Relaxed structures from a DFT study of Mg on Rh's site at the 1/2⟨110⟩ 60° dislocation in Rh (Fm-3m)

They can include metastable forms and reference structures, such as a clean host or a free molecule. Learned potentials proposed many of the starting structures, and made any amorphous part.

The defect in the dipole's cell (MgRh629), relaxed in PBEsol with the first 423 atoms held:
630
Lattice="40.6923 0 -0.6684 1.2043 26.2167 0.6924 0 0 8.0214" pbc="T T T"
Rh 19.523 1.009 -0.283
Rh 24.29 0.858 -0.246
Rh 25.884 3.016 -0.175
Rh 21.156 3.115 -0.21
Rh 22.783 5.244 -0.15
Rh 38.204 7.618 -0.202
Rh 30.61 3.037 -0.112
Rh 35.337 3.162 -0.056
Rh 27.461 5.187 -0.125
Rh 32.133 5.243 -0.098
Rh 36.815 5.379 -0.078
Rh 24.398 7.395 -0.107
Rh 29.011 7.377 -0.102
Rh 19.806 7.525 -0.113
Rh 33.62 7.463 -0.122
Rh 25.966 9.565 -0.075
Rh 21.406 9.667 -0.066
Rh 40.088 3.338 0.003
Rh 22.964 11.813 -0.026
Rh 23.121 18.385 0.141
Rh 2.021 7.829 0.24
Rh 22.22 22.829 0.285
Rh 23.88 24.935 0.37
Rh 0.868 5.543 0.703
Rh 2.701 1.299 0.774
Rh 7.524 1.367 0.937
Rh 4.237 3.482 0.891
Rh 17.13 1.117 1.041
Rh 12.33 1.321 1.006
Rh 9.119 3.534 1.036
Rh 40.47 7.722 1.049
Rh 21.91 0.917 1.071
Rh 23.523 3.05 1.142
Rh 18.78 3.206 1.115
Rh 13.991 3.427 1.091
Rh 5.761 5.64 1.101
Rh 28.246 3.013 1.191
Rh 25.124 5.201 1.198
Rh 29.797 5.202 1.227
Rh 20.435 5.313 1.179
Rh 34.471 5.305 1.249
Rh 15.682 5.508 1.171
Rh 10.679 5.668 1.161
Rh 22.096 7.448 1.227
Rh 26.704 7.371 1.234
Rh 31.317 7.41 1.23
Rh 35.918 7.533 1.186
Rh 17.535 7.624 1.223
Rh 13.092 7.872 1.235
Rh 32.972 3.09 1.255
Rh 37.709 3.246 1.306
Rh 39.172 5.462 1.281
Rh 8.712 7.89 1.279
Rh 23.683 9.601 1.267
Rh 28.251 9.561 1.252
Rh 19.139 9.757 1.275
Rh 14.644 9.988 1.295
Rh 10.167 10.113 1.344
Rh 25.233 11.763 1.299
Rh 20.701 11.896 1.32
Rh 16.198 12.118 1.341
Rh 4.257 7.856 1.431
Rh 5.706 10.07 1.444
Rh 7.198 12.293 1.428
Rh 11.697 12.292 1.371
Rh 22.263 14.033 1.359
Rh 17.765 14.255 1.383
Rh 13.247 14.443 1.402
Rh 8.709 14.504 1.432
Rh 19.325 16.389 1.43
Rh 14.805 16.59 1.442
Rh 2.382 25.305 1.436
Rh 2.685 12.212 1.54
Rh 4.172 14.444 1.496
Rh 5.676 16.668 1.478
Rh 10.244 16.691 1.451
Rh 20.916 18.511 1.486
Rh 16.405 18.732 1.489
Rh 7.199 18.879 1.478
Rh 11.812 18.861 1.483
Rh 22.987 20.644 1.546
Rh 18.137 20.854 1.539
Rh 4.077 21.012 1.474
Rh 13.427 21.012 1.526
Rh 8.749 21.069 1.501
Rh 5.6 23.218 1.488
Rh 7.151 25.407 1.544
Rh 1.209 9.975 1.613
Rh 19.818 22.943 1.608
Rh 15.054 23.141 1.586
Rh 10.326 23.24 1.551
Rh 11.919 25.398 1.622
Rh 21.478 25.03 1.687
Rh 16.687 25.248 1.658
Rh 0.304 1.219 2.051
Rh 1.797 3.434 2.077
Rh 5.11 1.342 2.204
Rh 9.931 1.367 2.315
Rh 6.673 3.512 2.323
Rh 3.327 5.594 2.303
Rh 24.29 0.858 2.428
Rh 19.523 1.009 2.391
Rh 14.732 1.227 2.363
Rh 16.392 3.313 2.441
Rh 11.568 3.517 2.406
Rh 25.884 3.016 2.499
Rh 21.156 3.115 2.464
Rh 22.783 5.244 2.524
Rh 27.461 5.187 2.549
Rh 18.073 5.403 2.511
Rh 13.223 5.612 2.504
Rh 8.193 5.663 2.482
Rh 38.204 7.618 2.472
Rh 30.61 3.037 2.562
Rh 35.337 3.162 2.617
Rh 32.133 5.243 2.576
Rh 36.815 5.379 2.596
Rh 24.398 7.395 2.567
Rh 29.011 7.377 2.572
Rh 19.806 7.525 2.561
Rh 33.62 7.463 2.552
Rh 15.296 7.746 2.563
Rh 10.905 7.923 2.589
Rh 25.966 9.565 2.599
Rh 21.406 9.667 2.608
Rh 16.886 9.868 2.619
Rh 22.964 11.813 2.648
Rh 40.088 3.338 2.677
Rh 6.492 7.859 2.666
Rh 7.936 10.096 2.723
Rh 12.404 10.082 2.652
Rh 18.446 12.002 2.666
Rh 13.949 12.223 2.691
Rh 9.446 12.31 2.731
Rh 20.013 14.139 2.709
Rh 15.511 14.36 2.73
Rh 4.946 12.263 2.812
Rh 6.442 14.485 2.795
Rh 10.978 14.492 2.751
Rh 21.568 16.268 2.755
Rh 17.072 16.499 2.775
Rh 7.96 16.694 2.798
Rh 12.528 16.655 2.783
Rh 23.121 18.385 2.815
Rh 18.676 18.633 2.826
Rh 4.893 18.845 2.82
Rh 14.114 18.809 2.823
Rh 9.506 18.885 2.816
Rh 6.413 21.054 2.822
Rh 3.238 23.165 2.794
Rh 4.764 25.371 2.82
Rh 2.021 7.829 2.913
Rh 3.464 10.04 2.855
Rh 20.527 20.749 2.879
Rh 15.775 20.943 2.871
Rh 11.086 21.055 2.852
Rh 17.43 23.051 2.935
Rh 7.963 23.243 2.859
Rh 12.687 23.206 2.908
Rh 9.538 25.418 2.928
Rh 22.22 22.829 2.959
Rh 23.88 24.935 3.044
Rh 19.08 25.14 3.009
Rh 14.3 25.339 2.979
Rh 2.701 1.299 3.447
Rh 0.868 5.543 3.376
Rh 7.524 1.367 3.611
Rh 4.237 3.482 3.565
Rh 21.91 0.917 3.744
Rh 17.13 1.117 3.714
Rh 12.33 1.321 3.679
Rh 9.119 3.534 3.71
Rh 40.47 7.722 3.722
Rh 23.523 3.05 3.816
Rh 18.78 3.206 3.788
Rh 13.991 3.427 3.765
Rh 15.682 5.508 3.845
Rh 5.761 5.64 3.775
Rh 10.679 5.668 3.835
Rh 28.247 3.013 3.864
Rh 32.972 3.09 3.929
Rh 25.124 5.201 3.871
Rh 29.797 5.202 3.901
Rh 20.435 5.313 3.852
Rh 34.471 5.305 3.923
Rh 22.096 7.448 3.901
Rh 26.704 7.371 3.908
Rh 31.317 7.41 3.904
Rh 35.918 7.533 3.86
Rh 17.535 7.624 3.897
Rh 13.092 7.872 3.909
Rh 23.683 9.601 3.941
Rh 28.251 9.561 3.926
Rh 19.139 9.757 3.949
Rh 37.709 3.246 3.98
Rh 39.172 5.462 3.955
Rh 8.712 7.89 3.953
Rh 14.644 9.988 3.969
Rh 10.167 10.113 4.018
Rh 25.233 11.763 3.972
Rh 20.7 11.896 3.994
Rh 16.198 12.118 4.015
Rh 11.697 12.292 4.044
Rh 22.263 14.033 4.033
Rh 4.257 7.856 4.105
Rh 5.706 10.07 4.117
Rh 7.198 12.293 4.102
Rh 17.765 14.255 4.057
Rh 13.247 14.443 4.076
Rh 8.709 14.504 4.106
Rh 19.325 16.389 4.104
Rh 14.805 16.59 4.116
Rh 10.244 16.691 4.125
Rh 4.077 21.012 4.148
Rh 2.382 25.305 4.11
Rh 2.685 12.212 4.213
Rh 4.172 14.444 4.17
Rh 5.676 16.668 4.152
Rh 20.916 18.511 4.16
Rh 16.405 18.732 4.162
Rh 7.199 18.879 4.152
Rh 11.812 18.861 4.156
Rh 22.987 20.644 4.22
Rh 18.137 20.854 4.213
Rh 13.427 21.012 4.2
Rh 8.749 21.069 4.175
Rh 5.6 23.218 4.161
Rh 10.326 23.24 4.225
Rh 7.151 25.407 4.217
Rh 1.209 9.975 4.286
Rh 19.818 22.943 4.282
Rh 15.054 23.141 4.26
Rh 16.687 25.248 4.332
Rh 11.919 25.398 4.295
Rh 21.478 25.03 4.36
Rh 0.304 1.219 4.725
Rh 1.797 3.434 4.751
Rh 5.11 1.342 4.877
Rh 14.732 1.227 5.036
Rh 9.931 1.367 4.989
Rh 6.672 3.512 4.996
Rh 3.327 5.594 4.977
Rh 24.29 0.858 5.102
Rh 19.523 1.009 5.065
Rh 21.156 3.115 5.138
Rh 16.392 3.313 5.115
Rh 11.568 3.517 5.079
Rh 38.204 7.618 5.146
Rh 25.884 3.016 5.173
Rh 30.61 3.037 5.236
Rh 22.783 5.244 5.198
Rh 27.461 5.187 5.223
Rh 32.133 5.243 5.25
Rh 18.073 5.403 5.184
Rh 13.223 5.612 5.177
Rh 8.193 5.663 5.156
Rh 24.398 7.395 5.241
Rh 29.011 7.377 5.246
Rh 19.806 7.525 5.234
Rh 33.62 7.463 5.226
Rh 15.296 7.746 5.237
Rh 35.337 3.162 5.291
Rh 40.088 3.338 5.35
Rh 36.815 5.379 5.27
Rh 6.492 7.859 5.34
Rh 10.905 7.923 5.263
Rh 25.966 9.565 5.272
Rh 21.406 9.667 5.282
Rh 16.886 9.868 5.293
Rh 12.404 10.082 5.325
Rh 22.964 11.813 5.321
Rh 18.446 12.002 5.34
Rh 7.936 10.096 5.397
Rh 13.949 12.223 5.365
Rh 9.446 12.31 5.404
Rh 20.013 14.139 5.382
Rh 15.511 14.36 5.403
Rh 10.978 14.492 5.425
Rh 21.568 16.268 5.429
Rh 17.072 16.499 5.448
Rh 3.464 10.04 5.529
Rh 4.946 12.263 5.486
Rh 6.442 14.485 5.469
Rh 7.96 16.694 5.472
Rh 12.528 16.655 5.456
Rh 23.121 18.385 5.488
Rh 18.676 18.633 5.5
Rh 4.893 18.845 5.494
Rh 14.114 18.809 5.497
Rh 9.506 18.885 5.49
Rh 15.775 20.943 5.544
Rh 6.413 21.054 5.496
Rh 11.086 21.055 5.526
Rh 3.238 23.165 5.468
Rh 7.963 23.243 5.533
Rh 4.764 25.371 5.494
Rh 2.021 7.829 5.587
Rh 20.527 20.749 5.552
Rh 22.22 22.829 5.633
Rh 17.43 23.051 5.608
Rh 12.687 23.206 5.582
Rh 9.538 25.418 5.602
Rh 23.88 24.935 5.718
Rh 19.08 25.14 5.682
Rh 14.3 25.339 5.653
Rh 0.868 5.543 6.05
Rh 2.701 1.299 6.121
Rh 4.237 3.482 6.239
Rh 7.524 1.367 6.284
Rh 21.91 0.917 6.418
Rh 17.13 1.117 6.388
Rh 12.33 1.321 6.353
Rh 13.991 3.427 6.438
Rh 9.119 3.534 6.383
Rh 5.761 5.64 6.449
Rh 40.47 7.722 6.396
Rh 23.523 3.05 6.489
Rh 28.247 3.013 6.538
Rh 18.78 3.206 6.462
Rh 25.124 5.201 6.545
Rh 20.435 5.313 6.526
Rh 15.682 5.508 6.518
Rh 10.679 5.668 6.509
Rh 35.918 7.533 6.533
Rh 32.972 3.09 6.603
Rh 29.797 5.202 6.575
Rh 34.471 5.305 6.596
Rh 39.172 5.462 6.629
Rh 22.096 7.448 6.574
Rh 26.704 7.371 6.581
Rh 31.317 7.41 6.577
Rh 17.535 7.624 6.571
Rh 8.712 7.89 6.627
Rh 13.092 7.872 6.583
Rh 23.683 9.601 6.614
Rh 28.251 9.561 6.599
Rh 19.139 9.757 6.622
Rh 14.644 9.988 6.643
Rh 25.233 11.763 6.646
Rh 37.709 3.246 6.654
Rh 10.167 10.113 6.691
Rh 20.701 11.896 6.667
Rh 16.198 12.118 6.689
Rh 11.697 12.292 6.718
Rh 22.263 14.033 6.706
Rh 17.765 14.255 6.731
Rh 4.257 7.856 6.778
Rh 5.706 10.071 6.791
Rh 7.198 12.293 6.775
Rh 4.172 14.444 6.843
Rh 13.247 14.443 6.75
Rh 8.709 14.504 6.78
Rh 19.325 16.389 6.778
Rh 14.805 16.59 6.79
Rh 5.676 16.668 6.826
Rh 10.244 16.691 6.799
Rh 20.916 18.511 6.834
Rh 16.405 18.732 6.836
Rh 7.199 18.879 6.826
Rh 11.812 18.861 6.83
Rh 4.077 21.012 6.821
Rh 8.749 21.069 6.848
Rh 5.6 23.218 6.835
Rh 2.382 25.305 6.784
Rh 2.685 12.212 6.887
Rh 22.987 20.644 6.893
Rh 18.137 20.854 6.886
Rh 13.427 21.012 6.874
Rh 15.054 23.141 6.934
Rh 10.326 23.24 6.898
Rh 7.151 25.407 6.891
Rh 1.209 9.975 6.96
Rh 19.818 22.943 6.956
Rh 21.478 25.03 7.035
Rh 16.687 25.248 7.006
Rh 11.919 25.398 6.969
Rh 0.304 1.219 7.398
Rh 1.797 3.434 7.424
Rh 5.11 1.342 7.551
Rh 14.732 1.227 7.71
Rh 9.931 1.367 7.662
Rh 6.672 3.512 7.67
Rh 3.327 5.594 7.651
Rh 16.392 3.313 7.788
Rh 11.568 3.517 7.753
Rh 8.193 5.663 7.829
Rh 18.073 5.403 7.858
Rh 13.223 5.612 7.851
Rh 15.296 7.746 7.911
Rh 10.905 7.924 7.936
Rh 6.492 7.859 8.014
Rh 16.886 9.868 7.967
Rh 12.404 10.082 7.999
Rh 18.446 12.002 8.014
Rh 13.949 12.223 8.038
Rh 7.936 10.096 8.07
Rh 9.446 12.31 8.078
Rh 20.013 14.139 8.057
Rh 15.511 14.36 8.078
Rh 6.442 14.485 8.143
Rh 10.978 14.492 8.1
Rh 21.568 16.268 8.102
Rh 17.072 16.499 8.123
Rh 7.96 16.694 8.146
Rh 12.528 16.655 8.131
Rh 3.238 23.165 8.142
Rh 3.464 10.04 8.202
Rh 4.946 12.263 8.16
Rh 18.676 18.633 8.174
Rh 4.893 18.845 8.168
Rh 14.114 18.809 8.171
Rh 9.506 18.885 8.164
Rh 20.527 20.749 8.227
Rh 15.775 20.943 8.219
Rh 6.413 21.054 8.171
Rh 11.086 21.055 8.2
Rh 7.963 23.243 8.207
Rh 4.764 25.371 8.168
Rh 17.43 23.051 8.283
Rh 12.687 23.206 8.256
Rh 14.3 25.339 8.327
Rh 9.538 25.418 8.276
Rh 19.08 25.14 8.357
Rh 39.64 9.876 -0.299
Rh 29.056 0.852 -0.174
Rh 35.098 9.698 -0.168
Rh 36.581 11.941 -0.228
Rh 33.528 14.044 -0.152
Rh 33.827 0.948 -0.067
Rh 30.534 9.587 -0.1
Rh 27.503 11.751 -0.053
Rh 32.039 11.81 -0.115
Rh 38.598 1.123 0.005
Rh 24.515 13.964 0.008
Rh 29.015 13.964 -0.045
Rh 26.047 16.142 0.039
Rh 30.513 16.191 -0.05
Rh 31.963 18.414 -0.008
Rh 27.499 18.365 0.11
Rh 25.526 20.588 0.218
Rh 30.446 20.619 0.274
Rh 27.087 22.722 0.341
Rh 28.681 24.892 0.435
Rh 31.952 22.79 0.456
Rh 35.356 20.743 0.622
Rh 33.504 24.956 0.588
Rh 36.823 22.926 0.694
Rh 38.294 25.125 0.695
Rh 40.085 20.875 0.778
Rh 41.565 23.092 0.761
Rh 40.326 14.304 0.943
Rh 38.707 18.635 0.908
Rh 38.846 12.041 1.032
Rh 37.26 16.379 1.009
Rh 26.671 0.839 1.119
Rh 37.374 9.778 1.111
Rh 35.795 14.111 1.101
Rh 31.445 0.886 1.222
Rh 32.818 9.634 1.209
Rh 34.309 11.872 1.174
Rh 31.264 13.986 1.247
Rh 32.75 16.212 1.22
Mg 34.198 18.487 1.167
Rh 36.21 1.031 1.307
Rh 29.772 11.776 1.259
Rh 26.767 13.946 1.324
Rh 28.28 16.163 1.338
Rh 23.809 16.174 1.401
Rh 29.726 18.401 1.404
Rh 1.114 16.555 1.547
Rh 25.308 18.331 1.468
Rh 2.592 18.792 1.496
Rh 28.012 20.593 1.573
Rh 24.64 22.739 1.645
Rh 32.819 20.686 1.712
Rh 29.528 22.749 1.723
Rh 26.277 24.89 1.734
Rh 31.094 24.919 1.834
Rh 34.396 22.811 1.945
Rh 35.898 25.033 1.99
Rh 37.716 20.789 2.081
Rh 39.193 23.005 2.07
Rh 40.689 25.221 2.067
Rh 40.992 18.722 2.192
Rh 41.112 12.136 2.288
Rh 39.531 16.472 2.271
Rh 36.448 18.518 2.319
Rh 39.64 9.876 2.374
Rh 36.581 11.941 2.443
Rh 38.059 14.209 2.355
Rh 29.057 0.85 2.501
Rh 35.098 9.697 2.505
Rh 33.528 14.042 2.522
Rh 35.009 16.25 2.45
Rh 33.827 0.948 2.608
Rh 30.534 9.586 2.573
Rh 27.503 11.751 2.62
Rh 32.038 11.807 2.561
Rh 29.016 13.966 2.63
Rh 30.511 16.191 2.621
Rh 38.598 1.122 2.678
Rh 24.515 13.964 2.681
Rh 26.047 16.142 2.713
Rh 31.937 18.422 2.694
Rh 3.394 16.621 2.843
Rh 27.5 18.365 2.783
Rh 1.739 20.951 2.798
Rh 1.902 14.384 2.884
Rh 25.526 20.588 2.893
Rh 30.424 20.621 2.952
Rh 27.085 22.723 3.014
Rh 31.96 22.785 3.147
Rh 28.681 24.892 3.109
Rh 35.309 20.691 3.291
Rh 33.505 24.957 3.261
Rh 40.086 20.878 3.449
Rh 36.802 22.907 3.366
Rh 41.564 23.092 3.434
Rh 38.296 25.126 3.369
Rh 40.327 14.303 3.615
Rh 38.711 18.635 3.581
Rh 38.848 12.039 3.706
Rh 37.264 16.375 3.683
Rh 26.671 0.839 3.793
Rh 37.373 9.78 3.787
Rh 34.308 11.863 3.847
Rh 35.798 14.097 3.782
Rh 34.186 18.406 3.849
Rh 31.444 0.885 3.896
Rh 32.817 9.632 3.884
Rh 29.769 11.77 3.933
Rh 31.268 13.993 3.921
Rh 32.754 16.221 3.88
Rh 36.208 1.03 3.981
Rh 26.767 13.945 3.998
Rh 28.278 16.159 4.012
Rh 23.809 16.174 4.075
Rh 25.309 18.331 4.143
Rh 29.711 18.403 4.086
Rh 1.115 16.555 4.22
Rh 2.592 18.791 4.171
Rh 27.999 20.596 4.249
Rh 24.639 22.74 4.318
Rh 32.855 20.65 4.384
Rh 29.526 22.747 4.398
Rh 26.277 24.889 4.408
Rh 31.095 24.912 4.506
Rh 34.399 22.81 4.618
Rh 39.19 23.006 4.741
Rh 35.899 25.03 4.662
Rh 40.689 25.221 4.741
Rh 37.726 20.788 4.756
Rh 39.536 16.467 4.944
Rh 40.978 18.721 4.865
Rh 39.641 9.876 5.048
Rh 41.112 12.136 4.961
Rh 38.065 14.207 5.027
Rh 36.44 18.523 4.997
Rh 36.579 11.954 5.119
Rh 35.008 16.272 5.123
Rh 29.056 0.851 5.173
Rh 30.534 9.586 5.247
Rh 35.099 9.697 5.179
Rh 32.038 11.811 5.234
Rh 33.528 14.042 5.196
Rh 33.827 0.948 5.281
Rh 27.502 11.751 5.294
Rh 29.017 13.965 5.304
Rh 30.513 16.191 5.296
Rh 31.958 18.415 5.342
Rh 38.598 1.123 5.352
Rh 24.515 13.964 5.355
Rh 26.047 16.143 5.387
Rh 3.394 16.62 5.516
Rh 27.51 18.362 5.461
Rh 1.74 20.95 5.471
Rh 1.903 14.383 5.558
Rh 25.52 20.589 5.567
Rh 30.429 20.616 5.623
Rh 27.084 22.722 5.688
Rh 31.963 22.77 5.815
Rh 28.682 24.891 5.783
Rh 33.503 24.955 5.933
Rh 35.331 20.706 5.983
Rh 36.809 22.912 6.04
Rh 38.298 25.128 6.041
Rh 40.089 20.879 6.125
Rh 41.566 23.093 6.108
Rh 38.714 18.635 6.248
Rh 40.327 14.304 6.291
Rh 38.847 12.039 6.38
Rh 35.798 14.103 6.445
Rh 37.269 16.369 6.351
Rh 26.671 0.839 6.467
Rh 37.373 9.779 6.458
Rh 34.308 11.867 6.522
Rh 34.213 18.414 6.5
Rh 31.445 0.885 6.569
Rh 32.817 9.633 6.557
Rh 29.769 11.771 6.606
Rh 31.268 13.996 6.596
Rh 32.756 16.228 6.573
Rh 36.21 1.032 6.655
Rh 26.766 13.945 6.672
Rh 23.809 16.174 6.749
Rh 28.278 16.157 6.687
Rh 25.308 18.331 6.815
Rh 29.717 18.4 6.755
Rh 2.59 18.791 6.842
Rh 1.115 16.554 6.895
Rh 28.005 20.595 6.922
Rh 24.64 22.739 6.993
Rh 32.884 20.648 7.074
Rh 29.53 22.746 7.071
Rh 26.277 24.89 7.082
Rh 31.092 24.919 7.178
Rh 34.394 22.821 7.292
Rh 35.899 25.032 7.335
Rh 37.731 20.792 7.432
Rh 39.197 23.01 7.414
Rh 40.69 25.222 7.415
Rh 40.991 18.721 7.541
Rh 41.112 12.136 7.635
Rh 39.532 16.472 7.618
Rh 38.06 14.209 7.702
Rh 36.471 18.523 7.658
Rh 35.014 16.268 7.793
Rh 1.739 20.951 8.146
Rh 1.903 14.383 8.232
Rh 3.394 16.62 8.19
